Relaxed structures from a DFT study of Sn on Hf's site next to interstitial O in HfO2 (P21/c); on the O site with 3 Hf at 2.04 to 2.14 Å

They can include metastable forms, forms that only their symmetry keeps from distorting, and reference structures, such as a clean host or a free molecule. Many lattices were held, and may come from another functional. Learned potentials proposed many of the starting structures, and made any amorphous part.

A supercell with the defect (47 Hf, 97 O and 1 Sn atoms), relaxed in r2SCAN:
145
Lattice="-4.2489 10.3633 -5.2169 4.2489 10.3633 5.2169 11.0918 -5.1816 -5.2374" pbc="T T T"
Sn 7.726 5.359 -9.02
O 6.225 6.476 -7.958
O 6.691 3.841 -7.771
O 6.637 9.01 -7.714
O 8.709 6.441 -7.398
O 8.459 0.823 -7.023
O 3.388 6.061 -7.029
O 8.477 11.221 -7.031
Hf 5.12 4.975 -6.755
Hf 5.073 10.152 -6.754
Hf 7.331 2.376 -6.327
O 8.195 5.643 -6.251
Hf 2.19 7.556 -6.308
Hf 7.273 7.61 -6.228
O 9.139 3.299 -6.087
O 9.031 -1.736 -6.037
O 3.924 3.467 -6.046
O 3.901 8.649 -6.025
O -1.224 8.663 -6.013
O 9.001 8.664 -5.974
O 10.828 -3.921 -5.384
O 10.844 11.628 -5.353
O 10.863 1.23 -5.334
O 5.746 1.263 -5.342
O 0.609 6.441 -5.334
O 5.691 6.459 -5.32
O 10.823 6.45 -5.347
O 0.628 11.616 -5.349
O 5.734 11.621 -5.343
O 6.24 3.933 -5.132
O 1.098 9.104 -5.105
O 6.209 9.124 -5.119
O -2.15 12.029 -4.518
O 8.038 1.738 -4.404
O 2.92 6.911 -4.409
O 2.936 12.086 -4.425
O 8.033 12.108 -4.417
Hf 4.663 2.816 -4.152
O 7.928 7.098 -4.212
Hf 9.761 13.165 -4.151
Hf 9.778 -2.385 -4.141
Hf 9.773 2.79 -4.147
Hf -0.472 7.991 -4.127
Hf 4.644 7.986 -4.125
Hf 9.751 8.012 -4.101
Hf -0.466 13.149 -4.147
Hf 4.656 13.169 -4.148
Hf 6.868 0.215 -3.709
Hf 11.987 0.198 -3.708
Hf 1.75 5.398 -3.701
Hf 6.878 5.419 -3.701
Hf 11.973 5.405 -3.717
Hf 1.762 10.581 -3.705
Hf 6.872 10.591 -3.697
Hf 11.98 10.576 -3.714
Hf 6.88 15.758 -3.7
O 8.618 4.357 -3.48
O 8.592 -0.871 -3.437
O 3.474 4.313 -3.427
O -1.664 9.486 -3.366
O 3.474 9.495 -3.415
O 8.63 9.582 -3.428
O 3.479 14.678 -3.434
O 8.603 14.678 -3.427
O 5.3 1.339 -2.738
O 10.417 1.322 -2.735
O 0.179 6.514 -2.72
O 5.289 6.518 -2.714
O 10.407 6.516 -2.725
O 0.221 11.686 -2.733
O 5.302 11.706 -2.731
O 10.42 11.709 -2.731
O 5.309 16.879 -2.726
O 5.787 -1.335 -2.502
O 10.905 3.84 -2.515
O 0.671 3.851 -2.512
O 5.796 3.854 -2.518
O 0.663 9.023 -2.492
O 5.795 9.034 -2.509
O 10.904 9.027 -2.504
O 0.672 14.206 -2.5
O 5.794 14.218 -2.51
O 2.508 0.875 -1.851
O 7.605 0.861 -1.814
O 2.496 6.046 -1.808
O 7.587 5.993 -1.768
O 12.72 6.05 -1.827
O 2.507 11.232 -1.801
O 7.607 11.234 -1.798
O 2.505 16.419 -1.814
Hf 4.219 -0.214 -1.536
Hf -0.895 4.957 -1.518
Hf 4.221 4.965 -1.533
Hf 9.338 4.965 -1.536
Hf -0.881 10.125 -1.494
Hf 4.221 10.146 -1.527
Hf 9.337 10.164 -1.525
Hf -0.894 15.318 -1.513
Hf 4.222 15.33 -1.534
Hf 1.324 2.37 -1.124
Hf 6.437 2.376 -1.105
Hf 11.55 2.373 -1.106
Hf 1.321 7.544 -1.086
Hf 6.443 7.551 -1.1
Hf 11.552 7.557 -1.093
Hf 1.319 12.736 -1.094
Hf 6.443 12.75 -1.097
Hf 1.325 17.912 -1.101
O 8.175 3.436 -0.842
O 3.038 3.465 -0.814
O 13.28 3.45 -0.837
O 3.044 8.631 -0.815
O 8.171 8.625 -0.838
O 3.041 13.825 -0.82
O 4.867 6.431 -0.114
O 9.985 6.433 -0.12
O 4.873 11.622 -0.125
O 0.25 3.907 0.118
O 5.353 3.915 0.103
O 10.477 3.928 0.096
O 0.26 9.116 0.115
O 5.359 9.1 0.095
O 10.473 9.106 0.104
O 0.245 14.294 0.114
O 5.356 14.292 0.099
O 0.236 19.481 0.079
O 2.074 6.884 0.809
O 7.176 6.909 0.804
O 12.302 6.9 0.796
O 2.061 12.086 0.8
O 7.19 12.091 0.787
O 2.061 17.267 0.805
Hf 3.79 7.981 1.077
Hf 8.903 7.981 1.074
Hf 3.783 13.172 1.071
Hf 6.001 5.392 1.511
Hf 6.012 10.58 1.496
O 2.594 4.266 1.826
O 2.604 9.494 1.783
O 7.729 9.489 1.782
O 2.609 14.673 1.797
O 4.431 6.504 2.494
O 4.433 11.694 2.472
O 4.923 9.02 2.701
Hf 3.343 10.147 3.663
